Relaxed surfaces of SrNiO3 (C2/c)

Miller indices refer to the conventional cell with roughly a = 9.3 Å, b = 5.4 Å, c = 15.2 Å, beta = 115.5°. A slab's termination, or an adsorbate's site, needn't be the most stable one. Unless it was free, the lattice is the bulk crystal's, which may come from another functional.

A (110) slab (18 Ni, 54 O and 18 Sr atoms), relaxed in r2SCAN+rVV10 with the first 30 atoms held:
90
Lattice="5.3592 0 0 0.2759 14.0307 0 0 0 28.5307" pbc="T T F"
Sr 2.557 5.199 12.232
O 5.149 5.525 12.345
Sr 2.691 0.741 12.907
O 5.333 0.822 13.02
Sr 5.383 7.807 13.116
O 1.602 10.206 13.211
O 2.665 7.607 13.297
O 4.056 10.012 13.254
O 4.038 3.233 13.388
O 1.113 3.328 13.397
Ni 2.912 11.5 13.535
O 4.412 12.601 13.838
O 1.735 12.89 13.802
Ni 5.221 4.578 13.923
Ni 5.289 2.18 14.265
Ni 2.748 9.196 14.265
Ni 0.274 13.813 14.608
O 3.76 5.501 14.729
O 1.083 5.791 14.692
Ni 2.583 6.891 14.996
O 4.106 1.033 15.134
O 1.182 1.128 15.143
O 2.83 10.785 15.234
O 3.893 8.186 15.32
O 1.439 8.38 15.277
Sr 5.471 10.585 15.415
O 5.246 3.539 15.511
Sr 2.529 3.62 15.624
O 0.346 12.867 16.185
Sr 2.939 13.193 16.299
O 2.565 4.48 7.794
Sr 5.3 4.071 7.961
O 2.991 13.77 8.432
Sr 0.327 13.812 8.502
O 5.367 6.511 8.747
Sr 2.714 6.733 8.727
O 1.369 2.183 8.82
O 1.421 8.972 8.788
O 4.358 9.175 8.759
O 3.856 2.274 8.854
Ni 0.302 10.426 9.159
O 1.734 11.575 9.196
Ni 2.579 3.53 9.363
O 4.566 11.855 9.374
Ni 2.647 1.116 9.664
Ni 5.473 8.105 9.728
Ni 2.999 12.728 9.987
O 1.111 4.423 10.179
O 3.833 4.669 10.174
Ni 5.297 5.815 10.477
O 1.734 13.993 10.528
O 3.895 0.079 10.559
O 1.265 7.068 10.798
O 4.152 7.287 10.753
O 0.219 9.666 10.772
Sr 2.871 9.553 10.854
O 2.589 2.432 10.959
Sr 5.242 2.521 11.122
O 3.012 11.813 11.638
Sr 0.299 12.167 11.785
Sr 5.197 6.225 16.745
O 2.483 6.578 16.893
Sr 5.337 1.839 17.409
O 2.631 1.928 17.571
Sr 2.625 8.839 17.676
O 4.231 11.324 17.733
O 5.277 8.726 17.759
O 1.344 11.104 17.777
O 1.325 4.282 17.972
O 3.762 4.398 18.003
Ni 5.557 12.577 18.053
O 1.663 13.723 18.357
O 4.385 13.968 18.352
Ni 2.496 5.663 18.543
Ni 5.382 10.286 18.802
Ni 2.573 3.245 18.867
Ni 2.64 0.83 19.167
O 0.93 6.537 19.156
O 3.761 6.817 19.334
Ni 5.193 7.965 19.372
O 1.363 2.087 19.676
O 3.85 2.178 19.711
O 4.074 9.42 19.743
O 1.138 9.217 19.771
Sr 2.781 11.658 19.804
O 5.487 11.881 19.784
Sr 5.168 4.58 20.029
O 2.505 4.622 20.099
Sr 5.278 0.29 20.569
O 2.93 13.912 20.737

A (10-1) slab (18 Ni, 54 O and 18 Sr atoms), relaxed in r2SCAN+rVV10 with the first 30 atoms held:
90
Lattice="5.394 0 0 0 13.9143 0 0 0 28.0588" pbc="T T F"
Sr 2.42 3.022 12.24
O 4.886 3.022 12.24
Sr 0.277 9.98 12.24
O 3.205 9.98 12.24
Sr 5.27 0.454 13.203
Sr 2.821 7.411 13.203
O 2.591 0.566 13.393
O 0.106 7.523 13.393
O 1.093 4.896 13.533
O 1.604 11.853 13.533
O 4.051 5.179 13.59
O 4.04 12.137 13.59
Ni 5.163 3.692 13.981
Ni 2.928 10.649 13.981
O 0.867 2.285 14.435
O 1.83 9.243 14.435
Ni 0 6.045 14.511
Ni 2.697 13.002 14.511
O 3.564 2.847 14.586
O 4.527 9.804 14.586
Ni 2.466 1.441 15.04
Ni 0.231 8.398 15.04
O 1.343 6.91 15.431
O 1.354 13.867 15.431
O 3.79 0.236 15.488
O 4.301 7.193 15.488
O 5.288 4.567 15.628
O 2.803 11.524 15.628
Sr 2.573 4.679 15.819
Sr 0.124 11.636 15.819
O 2.371 3.757 7.771
O 0.325 10.714 7.771
Sr 5.215 4.119 7.99
Sr 2.876 11.076 7.99
Sr 2.579 1.458 8.787
O 5.302 1.615 8.778
Sr 0.118 8.415 8.787
O 2.789 8.572 8.778
O 3.797 5.86 8.947
O 4.294 12.817 8.947
O 1.319 6.08 8.961
O 1.378 13.038 8.961
Ni 2.474 4.636 9.389
Ni 0.223 11.593 9.389
Ni 0.023 0.047 9.868
Ni 2.674 7.004 9.868
O 3.611 3.301 9.998
O 4.48 10.258 9.998
O 0.936 3.788 10.142
O 1.761 10.745 10.142
Ni 5.188 2.387 10.488
Ni 2.903 9.344 10.488
O 4.082 0.899 10.821
O 4.009 7.856 10.821
O 1.126 1.172 10.883
O 1.571 8.13 10.883
O 2.578 5.616 11.054
O 0.119 12.573 11.054
Sr 5.255 5.633 11.304
Sr 2.836 12.59 11.304
Sr 5.137 2.179 16.737
Sr 2.954 9.136 16.737
O 2.245 2.041 16.827
O 0.452 8.998 16.827
Sr 0.157 6.636 17.801
O 2.844 6.654 17.838
Sr 2.54 13.593 17.801
O 5.247 13.611 17.838
O 3.796 3.942 18.082
O 1.337 4.277 18.1
O 4.295 10.899 18.082
O 1.36 11.234 18.1
Ni 2.452 2.778 18.584
Ni 0.245 9.735 18.584
Ni 2.691 5.147 19.023
Ni 0.006 12.104 19.023
O 0.789 1.97 19.115
O 1.908 8.928 19.115
O 3.571 1.484 19.276
O 4.52 8.442 19.276
Ni 5.134 0.532 19.415
Ni 2.957 7.489 19.415
O 4.04 6.044 19.872
O 1.624 6.331 19.905
O 4.051 13.001 19.872
O 1.073 13.288 19.905
O 2.542 3.738 20.164
Sr 5.268 3.934 20.165
O 0.155 10.695 20.164
Sr 2.822 10.891 20.165

A (111) slab (18 Ni, 54 O and 18 Sr atoms), relaxed in r2SCAN+rVV10 with the first 35 atoms held:
90
Lattice="5.3592 0 0 -2.4386 15.7855 0 0 0 27.4321" pbc="T T F"
O 4.106 3.841 11.676
O 1.182 3.934 11.657
Sr -0.158 9.344 11.728
O 2.435 9.688 11.743
Sr 2.669 12.096 11.826
O -0.049 11.956 12.057
Ni 0.033 13.756 12.528
O 0.116 15.556 13
Sr 2.757 15.417 13.231
O 0.07 2.039 13.314
Sr 2.663 2.383 13.329
O 1.323 7.793 13.4
O 3.758 7.886 13.381
Ni 2.507 9.235 13.526
Sr -0.024 5.268 13.655
O 2.618 5.377 13.739
O -1.275 13.265 13.731
O 1.179 13.091 13.829
O -1.631 10.617 13.915
Ni -0.131 11.759 13.89
O 1.046 10.35 14.033
Ni 2.575 7.036 14.543
O 4.104 3.722 15.052
Ni -0.078 2.314 15.195
O 1.422 3.455 15.17
O 3.971 0.981 15.256
O 2.531 8.695 15.346
O 1.066 0.807 15.354
Sr -0.186 8.805 15.43
Ni 2.643 4.838 15.559
O 1.392 6.187 15.704
O 3.827 6.28 15.685
Sr 2.487 11.689 15.756
O -0.28 12.034 15.771
Sr -0.046 14.441 15.854
O -0.137 7.224 7.662
Sr 2.58 6.981 8.008
O 2.636 9.701 7.952
Sr -0.073 9.532 8.137
Ni 2.704 11.518 8.463
O 2.786 13.24 8.654
O 0.185 15.652 9.254
O 3.989 5.435 9.387
O 1.153 5.491 9.366
Sr 0.047 13.148 9.428
Ni -0.121 6.858 9.468
Sr 2.821 15.653 9.502
O 1.335 11.003 9.62
O -0.045 2.986 9.699
O -1.411 10.925 9.722
Sr 2.662 2.985 9.756
O 1.194 8.199 9.828
Ni 2.581 9.521 9.837
O 3.862 8.13 9.887
Ni -0.075 4.671 10.48
O 1.354 1.317 10.976
O 3.998 1.209 11.092
Ni 0.153 15.746 11.131
O -1.15 14.385 11.232
O -0.107 6.329 11.307
O 1.339 14.26 11.277
Sr 2.562 6.523 11.425
Ni -0.015 2.489 11.53
O 2.592 14.295 15.999
Ni 5.119 0.312 16.561
O -0.153 2.114 17.032
O 2.794 4.297 17.345
Sr -0.028 4.7 17.281
Sr 2.469 1.799 17.377
O -1.416 10.138 17.425
O 1.049 10.228 17.41
Ni -0.215 11.594 17.602
O -0.138 7.702 17.677
Sr 2.579 7.728 17.682
O 1.385 15.504 17.711
Ni 2.514 14.031 17.765
O -1.546 15.348 17.783
O -1.75 12.613 18.004
O 1.094 12.886 18.037
Ni -0.159 9.371 18.574
O 1.379 6.034 18.847
Ni 2.634 4.8 19.143
O 4.182 5.689 19.368
Ni -0.069 7.108 19.369
Sr 2.444 10.944 19.385
O -0.205 11.004 19.377
O 3.037 2.99 19.614
O 1.696 3.317 19.59
O 4.043 8.425 19.642
O 1.103 8.557 19.613

A (11-1) slab (18 Ni, 54 O and 18 Sr atoms), relaxed in r2SCAN+rVV10 with the first 43 atoms held:
90
Lattice="5.3592 0 0 -2.3688 13.7112 0 0 0 30.2953" pbc="T T F"
Sr 2.967 11.395 12.338
O 3.893 4.381 12.438
O 1.439 4.579 12.461
O -0.947 9.038 12.499
O 0.25 11.434 12.47
O 1.735 9.323 12.56
Sr -0.158 2.114 13.174
O 2.83 6.863 13.216
Sr 0.112 6.614 13.32
O 2.435 2.384 13.388
Ni 0.274 9.928 13.626
O -1.046 13.588 13.615
O 1.389 13.674 13.654
Ni 0.206 12.304 14.095
O -0.977 10.934 14.536
Ni 2.507 0.969 14.564
O 1.458 11.021 14.575
O 0.346 8.513 14.802
Sr 2.669 4.283 14.87
O -0.049 4.034 14.975
Sr 2.939 8.783 15.017
O 1.046 1.574 15.63
O 3.728 1.859 15.691
O 1.342 6.318 15.729
O 0.163 13.175 15.72
O -1.112 6.516 15.752
Sr 2.805 13.214 15.853
Ni -0.131 2.798 16.342
Ni 0.033 5.214 16.414
Ni 0.198 7.631 16.486
Sr 0.252 10.926 16.975
O 1.179 3.912 17.076
O 4.084 4.11 17.099
O 1.698 8.569 17.136
O 2.894 10.965 17.108
O -0.979 8.854 17.198
Sr 2.487 1.645 17.811
O 0.116 6.394 17.853
O -0.28 1.915 18.026
Sr 2.757 6.145 17.958
Ni 2.919 9.459 18.264
O 1.599 13.119 18.252
O -1.325 13.205 18.292
O 3.055 11.831 7.843
Sr 0.296 12.017 7.966
O -0.657 9.817 8.289
O -0.152 2.888 8.719
Sr 2.581 2.466 8.758
O 4.006 0.383 8.947
O 1.14 0.474 9.018
Ni 3.257 10.452 9.095
Ni 2.906 12.821 9.422
Ni -0.138 1.489 9.903
O 1.757 11.424 9.877
O -1.151 11.65 10.013
O 2.963 9.017 10.156
O 2.649 4.487 10.307
Sr -0.011 4.68 10.354
Sr 0.351 9.097 10.412
O 3.759 2.078 10.973
O 1.109 2.308 11.05
O 4.085 6.784 11.108
O 1.59 6.972 11.129
O 2.848 13.663 11.061
Sr 0.169 13.686 11.277
Ni 2.579 3.282 11.717
Ni 2.748 5.698 11.759
Ni 2.927 8.096 11.811
Ni 2.846 11.828 18.753
O 1.635 10.478 19.149
O -1.234 10.554 19.19
Ni 5.145 0.498 19.253
O 2.546 3.621 19.541
Sr -0.066 3.746 19.508
O 2.824 8.091 19.49
Sr 0.222 8.345 19.57
O 3.584 1.102 20.169
O 4.014 5.819 20.293
Sr 0.084 12.656 20.301
O 1.049 1.329 20.389
O 1.531 6.135 20.438
O 2.793 12.712 20.363
Ni 2.491 2.383 20.826
Ni 2.665 4.765 21.048
Ni 3.089 7.138 21.052
O 3.798 3.438 21.6
O 1.373 3.651 21.675
O -0.857 7.911 21.746
Sr 0.077 5.686 22.425
O 2.869 5.948 22.457
